Relaxed structures from a DFT study of interstitial H at the prismatic ⟨a⟩ edge dislocation in Co (P63/mmc)

They can include metastable forms and reference structures, such as a clean host or a free molecule. Learned potentials proposed many of the starting structures, and made any amorphous part.

The defect in the dipole's cell (Co648H, net moment 1072.4 μB), relaxed in RPBE with the first 422 atoms held:
649
Lattice="34.2018 0 0 1.196 26.1624 0 0 0 8.156" pbc="T T T"
Co 17.907 1.325 0.001
Co 15.282 1.448 0.001
Co 33.582 1.363 0.001
Co 2.027 1.491 0.001
Co 4.681 1.609 0.001
Co 12.645 1.569 0.001
Co 7.336 1.68 0.001
Co 10.004 1.654 0.001
Co 21.863 3.33 0.001
Co 29.584 3.343 0.001
Co 19.279 3.416 0.001
Co 32.184 3.433 0.001
Co 0.604 3.548 0.001
Co 16.681 3.523 0.001
Co 14.055 3.643 0.001
Co 3.256 3.677 0.001
Co 5.948 3.788 0.001
Co 8.689 3.794 0.001
Co 11.393 3.764 0.001
Co 20.625 5.539 0.001
Co 23.17 5.476 0.001
Co 25.712 5.454 0
Co 28.258 5.478 0
Co 30.814 5.542 0
Co 18.069 5.632 0.001
Co 33.387 5.639 0
Co 15.489 5.74 0.001
Co 1.791 5.756 0
Co 4.462 5.893 0
Co 12.86 5.859 0.001
Co 7.307 5.96 0.001
Co 10.089 5.976 0.001
Co 24.451 7.643 0
Co 26.961 7.641 0
Co 21.945 7.691 0.001
Co 29.471 7.686 0
Co 19.448 7.778 0.001
Co 31.973 7.774 0
Co 16.964 7.889 0.001
Co 34.456 7.896 0.001
Co 14.511 8.026 0.001
Co 2.693 8.055 0.001
Co 12.108 8.194 0.001
Co 5.075 8.252 0.001
Co 7.418 8.374 0.002
Co 9.756 8.363 0.001
Co 25.699 9.824 0
Co 28.177 9.848 0
Co 20.755 9.941 0.001
Co 23.222 9.857 0
Co 30.647 9.928 0
Co 33.101 10.05 0.001
Co 18.301 10.056 0.001
Co 1.332 10.203 0.001
Co 15.864 10.191 0.001
Co 13.442 10.341 0.001
Co 3.75 10.373 0.001
Co 6.172 10.517 0.001
Co 11.025 10.488 0.001
Co 8.597 10.565 0.001
Co 19.579 12.227 0.001
Co 17.148 12.363 0.001
Co 34.24 12.359 0.001
Co 2.466 12.515 0.001
Co 14.72 12.501 0.001
Co 4.905 12.645 0.001
Co 12.286 12.629 0.001
Co 7.365 12.718 0.001
Co 9.833 12.71 0.001
Co 18.404 14.535 0.001
Co 1.202 14.665 0.001
Co 15.973 14.668 0.001
Co 3.648 14.791 0.001
Co 13.531 14.785 0.001
Co 6.114 14.875 0.001
Co 8.594 14.902 0.001
Co 11.071 14.87 0.001
Co 17.246 16.829 0.001
Co 2.369 16.935 0.001
Co 14.794 16.94 0.001
Co 4.845 17.024 0.001
Co 12.322 17.026 0.001
Co 7.337 17.072 0.001
Co 9.833 17.072 0.001
Co 16.109 19.079 0.001
Co 3.535 19.158 0.001
Co 6.054 19.223 0.001
Co 8.577 19.248 0.001
Co 11.097 19.229 0.001
Co 13.61 19.169 0.001
Co 4.732 21.344 0.001
Co 14.95 21.284 0.001
Co 7.291 21.399 0.001
Co 9.845 21.406 0.001
Co 12.396 21.365 0.001
Co 3.377 23.429 0.001
Co 16.319 23.366 0.001
Co 5.975 23.517 0.001
Co 11.141 23.542 0.001
Co 13.726 23.47 0.001
Co 8.561 23.56 0.001
Co 17.711 25.425 0.001
Co 1.986 25.481 0.001
Co 15.089 25.548 0.001
Co 4.62 25.599 0.001
Co 12.473 25.646 0.001
Co 7.243 25.683 0.001
Co 9.857 25.705 0.001
Co 16.566 0.744 2.04
Co 0.731 0.806 2.04
Co 3.376 0.924 2.04
Co 13.939 0.867 2.04
Co 6.025 1.021 2.04
Co 8.662 1.047 2.04
Co 11.309 0.97 2.04
Co 20.552 2.698 2.04
Co 30.901 2.732 2.04
Co 17.96 2.802 2.04
Co 33.513 2.845 2.04
Co 15.352 2.922 2.04
Co 1.942 2.969 2.04
Co 12.724 3.042 2.04
Co 4.597 3.087 2.04
Co 10.064 3.137 2.04
Co 7.308 3.195 2.04
Co 21.884 4.802 2.04
Co 24.435 4.759 2.039
Co 26.988 4.764 2.04
Co 29.547 4.817 2.04
Co 19.329 4.884 2.04
Co 32.116 4.905 2.04
Co 0.498 5.011 2.04
Co 16.766 4.986 2.04
Co 3.113 5.12 2.04
Co 14.178 5.092 2.04
Co 5.794 5.2 2.04
Co 8.76 5.176 2.04
Co 11.54 5.184 2.04
Co 23.183 6.936 2.039
Co 25.704 6.915 2.039
Co 28.227 6.94 2.039
Co 20.671 6.998 2.04
Co 30.746 7.003 2.039
Co 18.172 7.089 2.04
Co 33.251 7.098 2.04
Co 1.523 7.213 2.04
Co 15.695 7.195 2.04
Co 3.937 7.349 2.04
Co 13.263 7.314 2.04
Co 10.896 7.438 2.04
Co 6.281 7.463 2.041
Co 8.582 7.479 2.041
Co 21.96 9.141 2.04
Co 24.448 9.093 2.039
Co 26.944 9.091 2.039
Co 29.437 9.137 2.039
Co 19.489 9.227 2.04
Co 31.914 9.225 2.04
Co 17.037 9.339 2.04
Co 34.367 9.346 2.04
Co 2.593 9.495 2.04
Co 14.605 9.47 2.04
Co 12.192 9.616 2.04
Co 5.001 9.655 2.04
Co 9.791 9.741 2.04
Co 7.399 9.761 2.041
Co 20.752 11.383 2.04
Co 18.31 11.501 2.04
Co 33.081 11.494 2.04
Co 1.31 11.644 2.04
Co 15.879 11.634 2.04
Co 3.734 11.798 2.04
Co 13.454 11.774 2.04
Co 6.161 11.919 2.04
Co 11.028 11.897 2.04
Co 8.596 11.958 2.04
Co 17.136 13.806 2.04
Co 14.705 13.942 2.04
Co 2.472 13.952 2.04
Co 4.911 14.076 2.04
Co 7.362 14.142 2.04
Co 9.819 14.136 2.04
Co 12.267 14.062 2.04
Co 15.982 16.112 2.04
Co 3.635 16.233 2.04
Co 13.528 16.227 2.04
Co 6.105 16.314 2.04
Co 8.584 16.34 2.04
Co 11.061 16.309 2.04
Co 14.834 18.39 2.04
Co 4.811 18.475 2.04
Co 7.321 18.523 2.04
Co 9.83 18.522 2.04
Co 12.336 18.475 2.04
Co 16.21 20.536 2.04
Co 3.465 20.619 2.04
Co 13.654 20.628 2.04
Co 6.022 20.685 2.04
Co 8.568 20.71 2.04
Co 11.11 20.689 2.04
Co 4.695 22.818 2.04
Co 12.416 22.836 2.04
Co 14.999 22.752 2.04
Co 7.276 22.873 2.04
Co 9.846 22.879 2.04
Co 16.37 24.843 2.04
Co 3.33 24.912 2.04
Co 5.953 25.005 2.04
Co 8.555 25.049 2.04
Co 11.148 25.03 2.04
Co 13.756 24.95 2.04
Co 17.907 1.325 4.079
Co 15.282 1.448 4.079
Co 33.582 1.363 4.079
Co 2.027 1.491 4.079
Co 4.681 1.609 4.079
Co 12.645 1.569 4.079
Co 7.336 1.68 4.079
Co 10.004 1.654 4.079
Co 21.863 3.33 4.079
Co 29.584 3.343 4.079
Co 19.279 3.416 4.079
Co 32.184 3.433 4.079
Co 0.604 3.548 4.078
Co 16.681 3.523 4.079
Co 14.055 3.643 4.079
Co 3.256 3.677 4.079
Co 5.948 3.788 4.079
Co 8.689 3.794 4.079
Co 11.393 3.764 4.079
Co 20.625 5.539 4.079
Co 23.17 5.476 4.079
Co 25.712 5.454 4.078
Co 28.258 5.478 4.078
Co 30.814 5.542 4.078
Co 18.069 5.632 4.079
Co 33.387 5.639 4.078
Co 15.489 5.74 4.079
Co 1.791 5.756 4.078
Co 4.462 5.893 4.078
Co 12.86 5.859 4.079
Co 7.307 5.96 4.079
Co 10.089 5.976 4.079
Co 24.451 7.643 4.078
Co 26.961 7.641 4.078
Co 21.945 7.691 4.079
Co 29.471 7.686 4.078
Co 19.448 7.778 4.079
Co 31.973 7.774 4.078
Co 16.964 7.889 4.079
Co 34.456 7.897 4.079
Co 14.511 8.026 4.079
Co 2.693 8.055 4.079
Co 12.108 8.194 4.079
Co 5.075 8.252 4.079
Co 7.418 8.374 4.08
Co 9.756 8.363 4.079
Co 25.699 9.824 4.078
Co 28.177 9.848 4.078
Co 20.755 9.941 4.079
Co 23.222 9.857 4.078
Co 30.647 9.928 4.078
Co 33.101 10.05 4.079
Co 18.301 10.056 4.079
Co 1.332 10.203 4.079
Co 15.864 10.191 4.079
Co 13.442 10.341 4.079
Co 3.75 10.373 4.079
Co 6.172 10.517 4.079
Co 11.025 10.488 4.079
Co 8.597 10.565 4.079
Co 19.579 12.227 4.079
Co 17.148 12.363 4.079
Co 34.24 12.359 4.079
Co 2.466 12.515 4.079
Co 14.72 12.501 4.079
Co 4.905 12.645 4.079
Co 12.286 12.629 4.079
Co 7.365 12.718 4.079
Co 9.833 12.71 4.079
Co 18.404 14.535 4.079
Co 1.202 14.665 4.079
Co 15.973 14.668 4.079
Co 3.648 14.791 4.079
Co 13.531 14.785 4.079
Co 6.114 14.875 4.079
Co 8.594 14.902 4.079
Co 11.071 14.87 4.079
Co 17.246 16.829 4.079
Co 2.369 16.935 4.079
Co 14.794 16.94 4.079
Co 4.845 17.024 4.079
Co 12.322 17.026 4.079
Co 7.337 17.072 4.079
Co 9.833 17.072 4.079
Co 16.109 19.079 4.079
Co 3.535 19.158 4.079
Co 6.054 19.223 4.079
Co 8.577 19.248 4.079
Co 11.097 19.229 4.079
Co 13.61 19.169 4.079
Co 4.732 21.344 4.079
Co 14.95 21.284 4.079
Co 7.291 21.399 4.079
Co 9.845 21.406 4.079
Co 12.396 21.365 4.079
Co 3.377 23.429 4.079
Co 16.319 23.366 4.079
Co 5.975 23.517 4.079
Co 11.141 23.542 4.079
Co 13.726 23.47 4.079
Co 8.561 23.56 4.079
Co 17.711 25.425 4.079
Co 1.986 25.481 4.079
Co 15.089 25.548 4.079
Co 4.62 25.599 4.079
Co 12.473 25.646 4.079
Co 7.243 25.683 4.079
Co 9.857 25.705 4.079
Co 16.566 0.744 6.118
Co 0.731 0.806 6.118
Co 3.376 0.924 6.118
Co 13.939 0.867 6.118
Co 6.025 1.021 6.118
Co 8.662 1.047 6.118
Co 11.309 0.97 6.118
Co 20.552 2.698 6.118
Co 30.901 2.732 6.118
Co 17.96 2.802 6.118
Co 33.513 2.845 6.118
Co 15.352 2.922 6.118
Co 1.942 2.969 6.118
Co 12.724 3.042 6.118
Co 4.597 3.087 6.118
Co 10.064 3.137 6.118
Co 7.308 3.195 6.118
Co 21.884 4.802 6.118
Co 24.435 4.759 6.117
Co 26.988 4.764 6.118
Co 29.547 4.817 6.118
Co 19.329 4.884 6.118
Co 32.116 4.905 6.118
Co 0.498 5.011 6.118
Co 16.766 4.986 6.118
Co 3.113 5.12 6.118
Co 14.178 5.092 6.118
Co 5.794 5.2 6.118
Co 8.76 5.176 6.118
Co 11.54 5.184 6.118
Co 23.183 6.936 6.117
Co 25.704 6.915 6.117
Co 28.227 6.94 6.117
Co 20.671 6.998 6.118
Co 30.746 7.003 6.117
Co 18.172 7.089 6.118
Co 33.251 7.098 6.118
Co 1.523 7.213 6.118
Co 15.695 7.195 6.118
Co 3.937 7.349 6.118
Co 13.263 7.314 6.118
Co 10.896 7.438 6.118
Co 6.281 7.463 6.119
Co 8.582 7.479 6.119
Co 21.96 9.141 6.118
Co 24.448 9.093 6.117
Co 26.944 9.091 6.117
Co 29.437 9.137 6.117
Co 19.489 9.227 6.118
Co 31.914 9.225 6.118
Co 17.037 9.339 6.118
Co 34.367 9.346 6.118
Co 2.593 9.495 6.118
Co 14.605 9.47 6.118
Co 12.192 9.616 6.118
Co 5.001 9.655 6.118
Co 9.791 9.741 6.118
Co 7.399 9.761 6.119
Co 20.752 11.383 6.118
Co 18.31 11.501 6.118
Co 33.081 11.494 6.118
Co 1.31 11.644 6.118
Co 15.879 11.634 6.118
Co 3.734 11.798 6.118
Co 13.454 11.774 6.118
Co 6.161 11.919 6.118
Co 11.028 11.897 6.118
Co 8.596 11.958 6.118
Co 17.136 13.806 6.118
Co 14.705 13.942 6.118
Co 2.472 13.952 6.118
Co 4.911 14.076 6.118
Co 7.362 14.142 6.118
Co 9.819 14.136 6.118
Co 12.267 14.062 6.118
Co 15.982 16.112 6.118
Co 3.635 16.233 6.118
Co 13.528 16.227 6.118
Co 6.105 16.314 6.118
Co 8.584 16.34 6.118
Co 11.061 16.309 6.118
Co 14.834 18.39 6.118
Co 4.811 18.475 6.118
Co 7.321 18.523 6.118
Co 9.83 18.522 6.118
Co 12.336 18.475 6.118
Co 16.21 20.536 6.118
Co 3.465 20.619 6.118
Co 13.654 20.628 6.118
Co 6.022 20.685 6.118
Co 8.568 20.71 6.118
Co 11.11 20.689 6.118
Co 4.695 22.818 6.118
Co 12.416 22.836 6.118
Co 14.999 22.752 6.118
Co 7.276 22.873 6.118
Co 9.846 22.879 6.118
Co 16.37 24.843 6.118
Co 3.33 24.912 6.118
Co 5.953 25.005 6.118
Co 8.555 25.049 6.118
Co 11.148 25.03 6.118
Co 13.756 24.95 6.118
Co 23.131 1.137 0.001
Co 25.723 1.111 0.001
Co 20.518 1.224 0.001
Co 28.321 1.152 0.001
Co 30.947 1.249 0.001
Co 24.434 3.285 0
Co 27.002 3.289 0.001
Co 24.463 12.029 0
Co 26.92 12.019 0
Co 22.016 12.108 0.001
Co 29.373 12.081 0
Co 31.811 12.205 0.001
Co 25.687 14.204 0.001
Co 28.124 14.236 0.001
Co 23.256 14.275 0.001
Co 20.83 14.398 0.001
Co 30.552 14.357 0.001
Co 32.975 14.514 0.001
Co 24.499 16.437 0.001
Co 26.89 16.387 0.001
Co 29.288 16.501 0.001
Co 22.095 16.559 0
Co 19.68 16.7 0.001
Co 31.696 16.662 0.001
Co 34.121 16.813 0.001
Co 23.4 18.746 0
Co 25.719 18.664 0.005
Co 28.032 18.653 0.006
Co 30.364 18.812 0.001
Co 21.023 18.858 0
Co 32.769 18.948 0.001
Co 18.586 18.972 0.001
Co 1.035 19.063 0.001
Co 22.705 20.992 0.001
Co 25.309 20.977 0
Co 28.575 20.953 0.001
Co 31.174 21.043 0.001
Co 20.087 21.078 0.001
Co 17.51 21.183 0.001
Co 33.786 21.152 0.001
Co 2.164 21.258 0.001
Co 26.944 22.925 0.002
Co 21.538 23.138 0.001
Co 24.176 23.068 0.001
Co 29.685 23.085 0.001
Co 18.919 23.25 0.001
Co 32.338 23.195 0.001
Co 34.968 23.317 0.001
Co 25.614 25.112 0.001
Co 28.241 25.125 0.001
Co 22.954 25.213 0.001
Co 30.902 25.24 0.001
Co 20.331 25.308 0.001
Co 33.547 25.357 0.001
Co 21.803 0.523 2.041
Co 24.421 0.457 2.039
Co 27.031 0.473 2.039
Co 19.187 0.623 2.04
Co 29.656 0.561 2.04
Co 32.291 0.68 2.04
Co 23.139 2.623 2.04
Co 25.718 2.602 2.04
Co 28.302 2.642 2.04
Co 23.211 11.297 2.039
Co 25.687 11.262 2.039
Co 28.168 11.286 2.039
Co 30.635 11.368 2.039
Co 26.917 13.443 2.039
Co 21.998 13.542 2.04
Co 24.449 13.456 2.039
Co 29.379 13.512 2.039
Co 31.82 13.643 2.04
Co 19.564 13.669 2.04
Co 34.246 13.799 2.04
Co 25.688 15.598 2.039
Co 28.116 15.639 2.04
Co 23.261 15.685 2.039
Co 20.844 15.832 2.039
Co 30.539 15.782 2.04
Co 18.42 15.979 2.04
Co 32.955 15.954 2.04
Co 1.184 16.108 2.04
Co 24.539 17.81 2.038
Co 26.878 17.779 2.043
Co 29.222 17.9 2.042
Co 22.181 17.982 2.035
Co 19.774 18.145 2.04
Co 31.599 18.101 2.039
Co 17.318 18.279 2.04
Co 34.033 18.262 2.04
Co 2.31 18.386 2.04
Co 26.954 20.213 2.046
Co 21.4 20.31 2.039
Co 18.782 20.427 2.04
Co 32.493 20.403 2.04
Co 35.096 20.522 2.04
Co 22.866 22.409 2.04
Co 25.562 22.366 2.032
Co 28.331 22.373 2.035
Co 20.214 22.527 2.04
Co 31.024 22.484 2.04
Co 17.595 22.646 2.04
Co 33.675 22.613 2.04
Co 2.094 22.728 2.04
Co 24.264 24.518 2.044
Co 26.934 24.471 2.036
Co 21.624 24.604 2.04
Co 29.595 24.552 2.042
Co 18.992 24.723 2.04
Co 32.251 24.671 2.04
Co 34.897 24.798 2.04
Co 24.132 20.186 2.073
Co 29.827 20.261 2.055
Co 23.131 1.135 4.079
Co 25.723 1.112 4.079
Co 20.52 1.219 4.079
Co 28.322 1.153 4.079
Co 30.946 1.248 4.079
Co 24.434 3.285 4.078
Co 27.003 3.29 4.079
Co 24.463 12.029 4.078
Co 26.92 12.02 4.078
Co 22.016 12.107 4.079
Co 29.372 12.082 4.078
Co 31.811 12.205 4.079
Co 25.688 14.206 4.078
Co 28.123 14.239 4.078
Co 23.256 14.273 4.079
Co 20.83 14.397 4.079
Co 30.55 14.359 4.079
Co 32.974 14.514 4.079
Co 24.496 16.429 4.079
Co 26.888 16.396 4.079
Co 29.285 16.5 4.079
Co 22.092 16.555 4.079
Co 19.679 16.699 4.079
Co 31.693 16.662 4.079
Co 34.119 16.813 4.079
Co 23.39 18.719 4.078
Co 25.71 18.688 4.08
Co 28.012 18.696 4.081
Co 30.354 18.803 4.079
Co 21.023 18.855 4.079
Co 32.764 18.947 4.079
Co 18.587 18.972 4.079
Co 1.033 19.063 4.079
Co 22.713 20.982 4.078
Co 25.496 20.986 4.08
Co 28.471 20.963 4.08
Co 31.171 21.04 4.079
Co 20.09 21.076 4.079
Co 17.51 21.182 4.079
Co 33.784 21.15 4.079
Co 2.164 21.257 4.079
Co 24.198 23.029 4.079
Co 26.957 22.959 4.079
Co 21.543 23.131 4.079
Co 29.679 23.07 4.079
Co 18.921 23.248 4.079
Co 32.336 23.192 4.079
Co 34.967 23.317 4.079
Co 25.615 25.114 4.079
Co 28.245 25.134 4.079
Co 22.962 25.2 4.079
Co 30.899 25.235 4.079
Co 20.333 25.305 4.079
Co 33.546 25.355 4.079
Co 21.803 0.524 6.117
Co 24.421 0.457 6.118
Co 27.031 0.473 6.118
Co 19.187 0.623 6.117
Co 29.656 0.561 6.118
Co 32.291 0.68 6.118
Co 23.139 2.623 6.117
Co 25.718 2.602 6.118
Co 28.302 2.642 6.118
Co 23.211 11.297 6.117
Co 25.687 11.262 6.117
Co 28.168 11.286 6.117
Co 30.635 11.367 6.117
Co 26.917 13.443 6.117
Co 21.998 13.542 6.118
Co 24.449 13.456 6.117
Co 29.379 13.512 6.118
Co 31.82 13.643 6.118
Co 19.564 13.669 6.118
Co 34.246 13.799 6.118
Co 25.688 15.597 6.118
Co 28.117 15.637 6.117
Co 23.261 15.685 6.118
Co 20.844 15.832 6.118
Co 30.539 15.782 6.118
Co 18.42 15.979 6.118
Co 32.955 15.954 6.118
Co 1.184 16.108 6.118
Co 24.539 17.811 6.119
Co 26.878 17.772 6.113
Co 29.222 17.901 6.117
Co 22.182 17.982 6.121
Co 19.775 18.145 6.117
Co 31.599 18.101 6.119
Co 17.318 18.279 6.118
Co 34.033 18.262 6.118
Co 2.31 18.386 6.118
Co 24.126 20.186 6.08
Co 26.955 20.208 6.125
Co 21.399 20.311 6.118
Co 29.829 20.262 6.101
Co 18.782 20.427 6.118
Co 32.493 20.403 6.119
Co 35.096 20.522 6.118
Co 22.865 22.41 6.117
Co 25.561 22.368 6.123
Co 28.332 22.376 6.12
Co 20.214 22.527 6.117
Co 31.024 22.484 6.118
Co 17.595 22.646 6.118
Co 33.675 22.613 6.118
Co 2.094 22.728 6.118
Co 24.264 24.519 6.113
Co 26.933 24.472 6.122
Co 21.624 24.604 6.118
Co 29.596 24.553 6.116
Co 18.992 24.723 6.118
Co 32.251 24.671 6.118
Co 34.897 24.798 6.118
H 26.929 20.071 7.983
